Relaxed structures from a DFT study of the MnP-type NiSi(010) / 7 S atoms per nm² / MnP-type NiSi(010) junction

They can include metastable forms and reference structures, such as a clean host or a free molecule. Learned potentials proposed many of the starting structures, and made any amorphous part.

The stack (Ni56S4Si56), relaxed in r2SCAN under constraints:
116
Lattice="7.5596 0 0 0.6488 7.5317 0 0 0 38" pbc="T T F"
Si 1.579 0.156 6.5
Si 6.043 0.783 6.5
Ni 2.607 2.285 6.5
Ni 0.378 3.708 6.5
Si 5.683 3.921 6.5
Si 2.587 4.549 6.5
Ni 6.711 6.051 6.5
Ni 4.482 7.474 6.5
Ni 0 0 8.172
Si 4.123 1.502 8.172
Si 1.027 2.13 8.172
Ni 6.333 2.343 8.172
Ni 4.104 3.766 8.172
Si 0.668 5.268 8.172
Si 5.132 5.895 8.172
Ni 2.878 6.109 8.172
Si 1.579 0.156 9.844
Si 6.043 0.783 9.844
Ni 2.607 2.285 9.844
Ni 0.378 3.708 9.844
Si 5.683 3.921 9.844
Si 2.587 4.549 9.844
Ni 6.711 6.051 9.844
Ni 4.482 7.474 9.844
Ni 7.558 0.008 11.544
Si 4.127 1.508 11.508
Si 1.03 2.128 11.503
Ni 6.334 2.348 11.495
Ni 4.103 3.773 11.544
Si 0.671 5.274 11.508
Si 5.134 5.894 11.503
Ni 2.878 6.114 11.495
Si 1.621 0.168 13.159
Si 6.011 0.81 13.18
Ni 2.601 2.287 13.174
Ni 0.387 3.694 13.165
Si 5.725 3.934 13.159
Si 2.556 4.576 13.18
Ni 6.705 6.053 13.174
Ni 4.491 7.459 13.165
Ni 0.006 0.007 14.718
Ni 4.11 3.773 14.718
Si 4.104 1.488 14.852
Si 1 2.157 14.893
Ni 6.315 2.346 14.909
Si 0.648 5.254 14.852
Si 5.105 5.922 14.893
Ni 2.859 6.111 14.909
Si 1.593 0.214 16.43
Si 6.031 0.707 16.395
Ni 2.648 2.243 16.385
Si 5.697 3.979 16.43
Si 2.576 4.473 16.396
Ni 6.752 6.009 16.385
Ni 0.426 3.713 16.559
Ni 4.53 7.478 16.559
S 4.007 3.574 17.902
S 8.111 7.34 17.902
S 0.363 3.405 18.793
S 4.467 7.171 18.793
Ni 3.944 3.266 20.136
Ni 8.048 7.032 20.136
Ni 5.177 0.97 20.311
Si 1.794 2.506 20.3
Si 6.233 2.999 20.265
Ni 1.722 4.736 20.311
Si 5.898 6.272 20.3
Si 2.777 6.765 20.265
Ni 1.511 0.867 21.786
Si 6.825 1.056 21.802
Si 3.721 1.725 21.843
Ni 5.615 4.633 21.786
Si 3.369 4.822 21.802
Si 7.826 5.491 21.843
Ni 7.819 3.206 21.977
Ni 4.364 6.972 21.977
Ni 5.224 0.926 23.521
Si 1.814 2.402 23.515
Si 6.204 3.045 23.536
Ni 3.983 3.285 23.531
Ni 1.769 4.692 23.521
Si 5.918 6.168 23.515
Si 2.749 6.811 23.536
Ni 8.087 7.051 23.531
Ni 1.491 0.864 25.2
Si 6.795 1.085 25.192
Si 3.698 1.705 25.187
Ni 7.826 3.205 25.152
Ni 5.595 4.63 25.2
Si 3.34 4.851 25.192
Si 7.803 5.471 25.187
Ni 4.371 6.971 25.152
Ni 5.218 0.927 26.852
Si 1.782 2.429 26.852
Si 6.245 3.057 26.852
Ni 3.992 3.27 26.852
Ni 1.763 4.693 26.852
Si 5.886 6.195 26.852
Si 2.79 6.823 26.852
Ni 8.096 7.036 26.852
Ni 1.491 0.869 28.524
Si 6.797 1.083 28.524
Si 3.701 1.71 28.524
Ni 7.825 3.212 28.524
Ni 5.596 4.635 28.524
Si 3.342 4.849 28.524
Si 7.805 5.476 28.524
Ni 4.369 6.978 28.524
Ni 5.218 0.927 30.196
Si 1.782 2.429 30.196
Si 6.245 3.057 30.196
Ni 3.992 3.27 30.196
Ni 1.763 4.693 30.196
Si 5.886 6.195 30.196
Si 2.79 6.823 30.196
Ni 8.096 7.036 30.196

The stack (Ni56S4Si56), relaxed in r2SCAN under constraints:
116
Lattice="7.5596 0 0 0.6488 7.5317 0 0 0 38" pbc="T T F"
Si 1.579 0.156 6.5
Si 6.043 0.783 6.5
Ni 2.607 2.285 6.5
Ni 0.378 3.708 6.5
Si 5.683 3.921 6.5
Si 2.587 4.549 6.5
Ni 6.711 6.051 6.5
Ni 4.482 7.474 6.5
Ni 0 0 8.172
Si 4.123 1.502 8.172
Si 1.027 2.13 8.172
Ni 6.333 2.343 8.172
Ni 4.104 3.766 8.172
Si 0.668 5.268 8.172
Si 5.132 5.895 8.172
Ni 2.878 6.109 8.172
Si 1.579 0.156 9.844
Si 6.043 0.783 9.844
Ni 2.607 2.285 9.844
Ni 0.378 3.708 9.844
Si 5.683 3.921 9.844
Si 2.587 4.549 9.844
Ni 6.711 6.051 9.844
Ni 4.482 7.474 9.844
Ni 7.555 -0.001 11.494
Si 4.127 1.499 11.505
Si 1.02 2.129 11.507
Ni 6.326 2.346 11.543
Ni 4.1 3.765 11.494
Si 0.672 5.265 11.505
Si 5.125 5.894 11.507
Ni 2.87 6.112 11.543
Si 1.553 0.188 13.181
Si 6.029 0.742 13.158
Ni 2.619 2.275 13.163
Ni 0.378 3.715 13.178
Si 5.657 3.953 13.181
Si 2.574 4.508 13.158
Ni 6.723 6.041 13.163
Ni 4.482 7.481 13.178
Ni 6.327 2.339 14.716
Ni 2.871 6.104 14.716
Si 1.041 2.142 14.85
Si 5.145 5.908 14.85
Ni 0.002 0.013 14.918
Si 4.09 1.534 14.896
Ni 4.107 3.778 14.918
Si 0.634 5.3 14.896
Si 1.659 0.148 16.412
Si 5.983 0.775 16.418
Ni 0.417 3.667 16.377
Si 5.763 3.914 16.412
Si 2.527 4.541 16.418
Ni 4.521 7.433 16.377
Ni 2.573 2.236 16.572
Ni 6.678 6.002 16.572
S 6.568 2.386 17.896
S 3.112 6.151 17.896
S 2.787 2.385 18.814
S 6.891 6.151 18.814
Ni 6.352 2.235 20.138
Ni 2.896 6.001 20.138
Si 5.437 0.148 20.297
Si 2.201 0.774 20.292
Ni 4.195 3.666 20.333
Si 1.982 3.914 20.297
Si 6.305 4.54 20.292
Ni 0.74 7.432 20.333
Ni 3.781 0.012 21.792
Si 0.308 1.533 21.813
Ni 0.325 3.778 21.792
Si 4.412 5.299 21.814
Si 4.819 2.141 21.86
Si 1.364 5.907 21.86
Ni 2.545 2.338 21.994
Ni 6.649 6.104 21.994
Si 5.331 0.187 23.529
Ni 6.397 2.274 23.547
Ni 4.156 3.714 23.532
Si 1.876 3.953 23.529
Ni 2.941 6.04 23.547
Ni 0.701 7.48 23.532
Si 2.247 0.741 23.552
Si 6.351 4.507 23.552
Si 0.345 1.498 25.205
Si 4.798 2.128 25.203
Ni 2.544 2.345 25.167
Ni 7.878 3.764 25.216
Si 4.45 5.264 25.205
Si 1.343 5.894 25.203
Ni 6.648 6.111 25.167
Ni 4.422 7.53 25.216
Si 5.357 0.155 26.866
Si 2.261 0.782 26.866
Ni 6.384 2.284 26.866
Ni 4.155 3.707 26.866
Si 1.902 3.92 26.866
Si 6.365 4.548 26.866
Ni 2.929 6.05 26.866
Ni 0.7 7.473 26.866
Si 0.342 1.501 28.538
Si 4.805 2.129 28.538
Ni 2.552 2.342 28.538
Ni 7.882 3.765 28.538
Si 4.446 5.267 28.538
Si 1.35 5.894 28.538
Ni 6.656 6.108 28.538
Ni 4.427 7.531 28.538
Si 5.357 0.155 30.21
Si 2.261 0.782 30.21
Ni 6.384 2.284 30.21
Ni 4.155 3.707 30.21
Si 1.902 3.92 30.21
Si 6.365 4.548 30.21
Ni 2.929 6.05 30.21
Ni 0.7 7.473 30.21

The stack (Ni56S4Si56), relaxed in r2SCAN under constraints:
116
Lattice="7.5596 0 0 0.6488 7.5317 0 0 0 38" pbc="T T F"
Si 1.579 0.156 6.5
Si 6.043 0.783 6.5
Ni 2.607 2.285 6.5
Ni 0.378 3.708 6.5
Si 5.683 3.921 6.5
Si 2.587 4.549 6.5
Ni 6.711 6.051 6.5
Ni 4.482 7.474 6.5
Ni 0 0 8.172
Si 4.123 1.502 8.172
Si 1.027 2.13 8.172
Ni 6.333 2.343 8.172
Ni 4.104 3.766 8.172
Si 0.668 5.268 8.172
Si 5.132 5.895 8.172
Ni 2.878 6.109 8.172
Si 1.579 0.156 9.844
Si 6.043 0.783 9.844
Ni 2.607 2.285 9.844
Ni 0.378 3.708 9.844
Si 5.683 3.921 9.844
Si 2.587 4.549 9.844
Ni 6.711 6.051 9.844
Ni 4.482 7.474 9.844
Ni 7.559 0.007 11.543
Si 4.127 1.507 11.509
Si 1.03 2.126 11.504
Ni 6.334 2.347 11.495
Ni 4.103 3.773 11.543
Si 0.671 5.273 11.509
Si 5.134 5.892 11.504
Ni 2.879 6.113 11.495
Si 1.622 0.165 13.159
Si 6.013 0.811 13.182
Ni 2.6 2.285 13.175
Ni 0.387 3.692 13.165
Si 5.726 3.931 13.159
Si 2.558 4.576 13.182
Ni 6.704 6.051 13.175
Ni 4.491 7.458 13.165
Ni 0.006 0.004 14.718
Ni 4.11 3.77 14.718
Si 4.105 1.488 14.849
Si 0.65 5.254 14.849
Si 1.002 2.153 14.894
Ni 6.319 2.344 14.917
Si 5.106 5.919 14.894
Ni 2.863 6.11 14.917
Si 1.589 0.208 16.434
Si 6.031 0.704 16.399
Ni 2.647 2.235 16.387
Si 5.693 3.974 16.434
Si 2.576 4.47 16.399
Ni 6.752 6 16.387
Ni 0.433 3.72 16.56
Ni 4.537 7.486 16.56
S 4.007 3.559 17.898
S 8.111 7.324 17.898
S 0.368 3.405 18.795
S 4.473 7.171 18.795
Ni 4.328 3.596 20.133
Ni 0.872 7.362 20.133
Si 4.382 1.283 20.259
Si 1.154 1.9 20.293
Ni 6.493 2.165 20.306
Si 0.927 5.049 20.259
Si 5.259 5.666 20.293
Ni 3.037 5.931 20.306
Si 6.27 0.532 21.799
Ni 2.812 2.047 21.777
Si 5.874 3.681 21.844
Si 2.814 4.298 21.799
Ni 6.916 5.813 21.777
Si 2.418 7.447 21.844
Ni 0.588 3.489 21.974
Ni 4.692 7.255 21.974
Si 4.343 1.318 23.535
Si 1.257 1.875 23.511
Ni 6.537 2.113 23.518
Ni 4.295 3.552 23.529
Si 0.887 5.084 23.535
Si 5.361 5.64 23.511
Ni 3.082 5.879 23.518
Ni 0.84 7.318 23.529
Si 6.244 0.562 25.189
Ni 2.815 2.062 25.198
Ni 0.59 3.481 25.151
Si 5.894 3.699 25.185
Si 2.788 4.328 25.189
Ni 6.92 5.828 25.198
Ni 4.694 7.247 25.151
Si 2.438 7.465 25.185
Si 4.328 1.279 26.849
Si 1.232 1.906 26.849
Ni 6.538 2.119 26.849
Ni 4.309 3.542 26.849
Si 0.873 5.044 26.849
Si 5.336 5.672 26.849
Ni 3.083 5.885 26.849
Ni 0.854 7.308 26.849
Si 6.248 0.559 28.521
Ni 2.811 2.062 28.521
Ni 0.582 3.484 28.521
Si 5.888 3.698 28.521
Si 2.792 4.325 28.521
Ni 6.916 5.827 28.521
Ni 4.686 7.25 28.521
Si 2.433 7.464 28.521
Si 4.328 1.279 30.193
Si 1.232 1.906 30.193
Ni 6.538 2.119 30.193
Ni 4.309 3.542 30.193
Si 0.873 5.044 30.193
Si 5.336 5.672 30.193
Ni 3.083 5.885 30.193
Ni 0.854 7.308 30.193

The stack (Ni57S4Si57), relaxed in r2SCAN under constraints:
118
Lattice="7.5596 0 0 0.6488 7.5317 0 0 0 38" pbc="T T F"
Si 1.579 0.156 6.5
Si 6.043 0.783 6.5
Ni 2.607 2.285 6.5
Ni 0.378 3.708 6.5
Si 5.683 3.921 6.5
Si 2.587 4.549 6.5
Ni 6.711 6.051 6.5
Ni 4.482 7.474 6.5
Ni 0 0 8.172
Si 4.123 1.502 8.172
Si 1.027 2.13 8.172
Ni 6.333 2.343 8.172
Ni 4.104 3.766 8.172
Si 0.668 5.268 8.172
Si 5.132 5.895 8.172
Ni 2.878 6.109 8.172
Si 1.579 0.156 9.844
Si 6.043 0.783 9.844
Ni 2.607 2.285 9.844
Ni 0.378 3.708 9.844
Si 5.683 3.921 9.844
Si 2.587 4.549 9.844
Ni 6.711 6.051 9.844
Ni 4.482 7.474 9.844
Ni 7.555 0 11.505
Si 4.132 1.493 11.515
Si 1.012 2.129 11.503
Ni 6.324 2.346 11.514
Ni 4.103 3.768 11.514
Si 0.667 5.264 11.514
Si 5.128 5.891 11.511
Ni 2.872 6.108 11.515
Ni 2.603 2.283 13.141
Si 1.557 0.145 13.188
Si 6.048 0.765 13.185
Ni 0.376 3.709 13.191
Si 5.687 3.925 13.191
Si 2.559 4.551 13.178
Ni 6.711 6.041 13.172
Ni 4.476 7.462 13.18
Si 4.148 1.515 14.819
Si 1.023 2.08 14.802
Ni 4.108 3.759 14.838
Ni 2.853 6.125 14.813
Ni 7.538 0.019 14.909
Ni 6.335 2.31 14.852
Si 0.587 5.309 14.919
Si 5.124 5.888 14.867
Si 2.514 4.477 16.299
Ni 2.614 2.222 16.391
Ni 0.417 3.625 16.386
Ni 4.486 7.478 16.365
Si 5.729 3.842 16.452
Si 1.632 0.122 16.585
Si 5.93 0.854 16.643
Ni 6.539 5.98 16.657
S 0.969 2.153 18.029
Ni 0.018 0.163 18.245
S 5.019 2.683 18.193
S 3.11 5.041 18.326
Si 4.582 6.663 18.393
S 7.473 5.718 18.621
Si 6.181 0.381 20.138
Si 5.746 3.491 20.149
Si 2.24 7.393 20.092
Ni 3.865 0.506 20.213
Ni 1.61 2.13 20.174
Ni 5.811 5.793 20.174
Si 2.538 4.167 20.269
Ni 7.86 4.381 20.324
Si 3.21 2.148 21.741
Ni 5.454 1.918 21.771
Si 7.653 2.763 21.818
Ni 4.258 4.288 21.761
Ni 2.033 5.779 21.782
Si 4.257 6.524 21.81
Ni 0.166 0.542 21.864
Si 7.328 6.003 21.881
Si 2.676 4.15 23.448
Si 6.113 0.383 23.499
Ni 3.867 0.597 23.464
Ni 1.654 2.027 23.488
Si 5.749 3.495 23.46
Ni 0.411 4.351 23.476
Ni 5.735 5.766 23.53
Si 2.331 7.288 23.48
Ni 0.149 0.529 25.15
Si 3.224 2.173 25.148
Si 7.678 2.796 25.144
Ni 4.245 4.292 25.145
Ni 2.029 5.714 25.147
Si 4.219 6.569 25.147
Ni 5.474 1.954 25.154
Si 7.339 5.928 25.159
Si 6.123 0.374 26.816
Ni 3.869 0.588 26.816
Ni 1.64 2.011 26.816
Si 5.763 3.513 26.816
Si 2.667 4.14 26.816
Ni 0.414 4.354 26.816
Ni 5.744 5.777 26.816
Si 2.308 7.279 26.816
Ni 0.142 0.53 28.488
Ni 5.473 1.953 28.488
Si 3.219 2.166 28.488
Si 7.683 2.794 28.488
Ni 4.247 4.296 28.488
Ni 2.018 5.719 28.488
Si 7.323 5.932 28.488
Si 4.227 6.56 28.488
Si 6.123 0.374 30.16
Ni 3.869 0.588 30.16
Ni 1.64 2.011 30.16
Si 5.763 3.513 30.16
Si 2.667 4.14 30.16
Ni 0.414 4.354 30.16
Ni 5.744 5.777 30.16
Si 2.308 7.279 30.16

The stack (Ni57S4Si57), relaxed in r2SCAN under constraints:
118
Lattice="7.5596 0 0 0.6488 7.5317 0 0 0 38" pbc="T T F"
Si 1.579 0.156 6.5
Si 6.043 0.783 6.5
Ni 2.607 2.285 6.5
Ni 0.378 3.708 6.5
Si 5.683 3.921 6.5
Si 2.587 4.549 6.5
Ni 6.711 6.051 6.5
Ni 4.482 7.474 6.5
Ni 0 0 8.172
Si 4.123 1.502 8.172
Si 1.027 2.13 8.172
Ni 6.333 2.343 8.172
Ni 4.104 3.766 8.172
Si 0.668 5.268 8.172
Si 5.132 5.895 8.172
Ni 2.878 6.109 8.172
Si 1.579 0.156 9.844
Si 6.043 0.783 9.844
Ni 2.607 2.285 9.844
Ni 0.378 3.708 9.844
Si 5.683 3.921 9.844
Si 2.587 4.549 9.844
Ni 6.711 6.051 9.844
Ni 4.482 7.474 9.844
Ni 7.556 0.003 11.518
Si 4.12 1.511 11.504
Si 1.026 2.138 11.508
Ni 6.326 2.355 11.504
Ni 4.105 3.772 11.52
Si 0.67 5.268 11.514
Si 5.138 5.886 11.512
Ni 2.881 6.109 11.515
Si 1.586 0.19 13.154
Si 6.01 0.79 13.151
Ni 2.609 2.287 13.191
Ni 0.391 3.701 13.179
Si 5.692 3.933 13.2
Si 2.578 4.536 13.176
Ni 6.708 6.045 13.184
Ni 4.479 7.471 13.159
Ni 7.527 0.021 14.727
Si 4.115 1.498 14.843
Ni 6.343 2.333 14.821
Ni 2.867 6.125 14.775
Si 1.018 2.178 14.92
Ni 4.147 3.769 14.896
Si 0.661 5.275 14.885
Si 5.126 5.893 14.875
Si 1.598 0.212 16.341
Si 2.565 4.504 16.391
Ni 6.72 6.138 16.442
Ni 2.675 2.224 16.531
Ni 0.412 3.747 16.525
Ni 4.504 7.454 16.488
Si 5.974 0.941 16.612
Si 5.674 3.637 16.671
S 8.181 7.371 17.839
Ni 4.788 2.029 18.133
S 3.303 5.908 18.07
Si 5.468 5.992 18.286
S 2.787 2.143 18.779
S 7.697 3.514 18.816
Si 5.232 0.144 20.028
Si 6.068 4.503 20.064
Ni 8.161 7.453 20.14
Ni 6.252 2.235 20.197
Ni 2.753 5.932 20.216
Si 2.075 0.678 20.315
Ni 3.951 3.549 20.259
Si 1.724 3.913 20.308
Si 0.154 1.448 21.796
Si 4.652 2.046 21.803
Si 4.266 5.193 21.79
Si 1.125 5.874 21.77
Ni 6.462 6.036 21.762
Ni 4.31 7.465 21.762
Ni 2.358 2.292 21.939
Ni 7.667 3.721 21.935
Si 5.189 0.08 23.466
Si 2.075 0.687 23.495
Ni 6.208 2.218 23.5
Ni 3.983 3.643 23.494
Si 1.729 3.9 23.514
Si 6.154 4.511 23.489
Ni 2.76 5.981 23.466
Ni 8.086 7.399 23.492
Ni 2.376 2.276 25.135
Ni 7.701 3.708 25.148
Si 0.168 1.437 25.154
Si 4.631 2.054 25.15
Si 4.27 5.205 25.156
Si 1.175 5.84 25.153
Ni 6.473 6.054 25.162
Ni 4.251 7.465 25.151
Si 5.181 0.09 26.82
Si 2.085 0.718 26.82
Ni 6.208 2.22 26.82
Ni 3.979 3.643 26.82
Si 1.725 3.856 26.82
Si 6.189 4.483 26.82
Ni 2.753 5.986 26.82
Ni 8.083 7.408 26.82
Si 0.165 1.437 28.492
Si 4.629 2.064 28.492
Ni 2.375 2.278 28.492
Ni 7.706 3.7 28.492
Si 4.27 5.203 28.492
Si 1.174 5.83 28.492
Ni 6.479 6.043 28.492
Ni 4.25 7.466 28.492
Si 5.181 0.09 30.164
Si 2.085 0.718 30.164
Ni 6.208 2.22 30.164
Ni 3.979 3.643 30.164
Si 1.725 3.856 30.164
Si 6.189 4.483 30.164
Ni 2.753 5.986 30.164
Ni 8.083 7.408 30.164

The stack (Ni58S4Si58), relaxed in r2SCAN under constraints:
120
Lattice="7.5596 0 0 0.6488 7.5317 0 0 0 38" pbc="T T F"
Si 1.579 0.156 6.5
Si 6.043 0.783 6.5
Ni 2.607 2.285 6.5
Ni 0.378 3.708 6.5
Si 5.683 3.921 6.5
Si 2.587 4.549 6.5
Ni 6.711 6.051 6.5
Ni 4.482 7.474 6.5
Ni 0 0 8.172
Si 4.123 1.502 8.172
Si 1.027 2.13 8.172
Ni 6.333 2.343 8.172
Ni 4.104 3.766 8.172
Si 0.668 5.268 8.172
Si 5.132 5.895 8.172
Ni 2.878 6.109 8.172
Si 1.579 0.156 9.844
Si 6.043 0.783 9.844
Ni 2.607 2.285 9.844
Ni 0.378 3.708 9.844
Si 5.683 3.921 9.844
Si 2.587 4.549 9.844
Ni 6.711 6.051 9.844
Ni 4.482 7.474 9.844
Ni 7.554 0.005 11.51
Si 4.139 1.503 11.503
Si 1.015 2.13 11.502
Ni 6.325 2.353 11.514
Ni 4.108 3.773 11.52
Si 0.673 5.271 11.514
Si 5.131 5.886 11.508
Ni 2.876 6.11 11.512
Ni 2.622 2.291 13.133
Si 1.586 0.151 13.167
Si 6.03 0.788 13.184
Ni 0.378 3.713 13.178
Si 5.68 3.928 13.215
Si 2.604 4.559 13.199
Ni 6.701 6.051 13.173
Ni 4.487 7.47 13.164
Ni 7.543 0.004 14.833
Si 4.098 1.526 14.848
Si 1.035 2.083 14.781
Si 0.672 5.3 14.841
Ni 6.318 2.309 14.895
Ni 4.122 3.78 14.909
Si 5.147 5.969 14.939
Ni 2.897 6.142 14.871
Ni 0.485 3.658 16.336
Si 5.818 3.949 16.416
Si 2.559 4.536 16.413
Ni 3.81 0.064 16.519
Si 1.572 0.187 16.474
Si 6.096 0.726 16.541
Ni 2.578 2.293 16.505
Ni 6.762 5.964 16.503
S 0.94 2.372 18.116
Si 3.957 1.823 18.229
Ni 0.266 0.311 18.362
S 5.598 3.209 18.527
S 3.127 4.964 18.523
Ni 5.902 7.466 18.544
S 7.471 5.938 18.647
Si 3.488 7.062 18.578
Ni 3.602 0.871 20.306
Ni 1.41 2.428 20.379
Si 1.401 0.157 20.467
Si 5.889 0.694 20.547
Si 5.582 3.969 20.607
Si 2.312 4.487 20.558
Ni 7.678 4.822 20.568
Ni 5.488 6.187 20.673
Si 2.984 2.453 21.999
Ni 7.496 0.927 22.113
Ni 5.237 2.302 22.085
Si 7.492 3.164 22.057
Ni 3.978 4.648 22.091
Ni 1.806 6.119 22.11
Si 3.973 6.956 22.126
Si 7.124 6.347 22.177
Si 1.441 0.133 23.789
Si 5.893 0.772 23.793
Ni 3.637 0.985 23.806
Ni 1.415 2.392 23.771
Si 5.536 3.88 23.761
Si 2.44 4.495 23.764
Ni 7.747 4.724 23.782
Ni 5.508 6.155 23.797
Si 7.452 3.171 25.447
Ni 4.02 4.669 25.44
Ni 1.797 6.09 25.445
Si 7.102 6.311 25.448
Ni 7.479 0.908 25.458
Ni 5.246 2.335 25.452
Si 2.985 2.559 25.451
Si 3.994 6.936 25.452
Si 1.432 0.129 27.116
Si 5.896 0.756 27.116
Ni 3.642 0.969 27.116
Ni 1.413 2.392 27.116
Si 5.536 3.894 27.116
Si 2.44 4.522 27.116
Ni 7.746 4.735 27.116
Ni 5.517 6.158 27.116
Ni 7.475 0.912 28.788
Ni 5.246 2.334 28.788
Si 2.992 2.548 28.788
Si 7.456 3.175 28.788
Ni 4.019 4.677 28.788
Ni 1.79 6.1 28.788
Si 7.096 6.314 28.788
Si 4 6.941 28.788
Si 1.432 0.129 30.46
Si 5.896 0.756 30.46
Ni 3.642 0.969 30.46
Ni 1.413 2.392 30.46
Si 5.536 3.894 30.46
Si 2.44 4.522 30.46
Ni 7.746 4.735 30.46
Ni 5.517 6.158 30.46

The stack (Ni58S4Si58), relaxed in r2SCAN under constraints:
120
Lattice="7.5596 0 0 0.6488 7.5317 0 0 0 38" pbc="T T F"
Si 1.579 0.156 6.5
Si 6.043 0.783 6.5
Ni 2.607 2.285 6.5
Ni 0.378 3.708 6.5
Si 5.683 3.921 6.5
Si 2.587 4.549 6.5
Ni 6.711 6.051 6.5
Ni 4.482 7.474 6.5
Ni 0 0 8.172
Si 4.123 1.502 8.172
Si 1.027 2.13 8.172
Ni 6.333 2.343 8.172
Ni 4.104 3.766 8.172
Si 0.668 5.268 8.172
Si 5.132 5.895 8.172
Ni 2.878 6.109 8.172
Si 1.579 0.156 9.844
Si 6.043 0.783 9.844
Ni 2.607 2.285 9.844
Ni 0.378 3.708 9.844
Si 5.683 3.921 9.844
Si 2.587 4.549 9.844
Ni 6.711 6.051 9.844
Ni 4.482 7.474 9.844
Ni 7.553 0.008 11.524
Si 4.13 1.499 11.514
Si 1.027 2.121 11.505
Ni 6.329 2.345 11.506
Ni 4.107 3.768 11.516
Si 0.667 5.276 11.507
Si 5.131 5.898 11.514
Ni 2.875 6.115 11.51
Si 1.585 0.178 13.177
Si 6.022 0.806 13.206
Ni 2.604 2.278 13.17
Ni 0.379 3.693 13.154
Si 5.699 3.916 13.18
Si 2.577 4.541 13.16
Ni 6.709 6.055 13.179
Ni 4.49 7.478 13.186
Ni 0.004 0.021 14.824
Ni 4.091 3.746 14.794
Si 0.702 5.263 14.813
Ni 2.884 6.119 14.8
Si 4.067 1.506 14.914
Si 0.994 2.148 14.871
Ni 6.304 2.348 14.924
Si 5.136 5.887 14.875
Si 2.607 4.521 16.406
Ni 6.819 6.002 16.41
Ni 4.514 7.433 16.446
Si 1.599 0.076 16.519
Si 5.983 0.709 16.466
Ni 2.498 2.222 16.518
Si 5.668 3.982 16.459
Ni 0.407 3.719 16.557
S 0.468 5.256 18.227
Si 0.846 2.208 18.33
Ni 0.874 7.483 18.313
Ni 2.563 5.731 18.351
Si 4.398 4.263 18.456
S 4.582 6.523 18.534
S 6.217 1.45 18.555
S 3.262 2.312 18.682
Ni 0.722 5.471 20.433
Si 1.077 0.034 20.466
Ni 6.371 0.315 20.523
Si 0.759 3.186 20.507
Ni 2.904 4.023 20.514
Si 5.197 3.831 20.619
Si 4.895 7.042 20.637
Ni 4.141 1.747 20.684
Ni 2.644 0.196 22.121
Si 5.813 1.858 22.141
Ni 6.834 3.989 22.137
Si 2.294 5.581 22.073
Si 6.816 6.242 22.086
Ni 0.484 1.617 22.166
Si 2.63 2.5 22.171
Ni 4.558 5.411 22.176
Si 1.11 0.035 23.812
Ni 6.417 0.27 23.825
Ni 4.187 1.705 23.806
Si 0.758 3.199 23.821
Si 5.22 3.828 23.8
Ni 2.956 4.056 23.846
Ni 0.729 5.463 23.817
Si 4.867 6.978 23.806
Ni 2.695 0.213 25.478
Ni 0.464 1.634 25.481
Si 5.766 1.854 25.476
Si 2.669 2.475 25.483
Ni 6.793 3.979 25.481
Ni 4.568 5.406 25.473
Si 2.307 5.632 25.484
Si 6.77 6.244 25.482
Si 1.11 0.062 27.147
Ni 6.416 0.276 27.147
Ni 4.187 1.698 27.147
Si 0.75 3.201 27.147
Si 5.214 3.828 27.147
Ni 2.96 4.042 27.147
Ni 0.731 5.464 27.147
Si 4.855 6.967 27.147
Ni 2.689 0.218 28.819
Ni 0.46 1.641 28.819
Si 5.766 1.854 28.819
Si 2.67 2.481 28.819
Ni 6.793 3.984 28.819
Ni 4.564 5.407 28.819
Si 2.31 5.62 28.819
Si 6.774 6.247 28.819
Si 1.11 0.062 30.491
Ni 6.416 0.276 30.491
Ni 4.187 1.698 30.491
Si 0.75 3.201 30.491
Si 5.214 3.828 30.491
Ni 2.96 4.042 30.491
Ni 0.731 5.464 30.491
Si 4.855 6.967 30.491
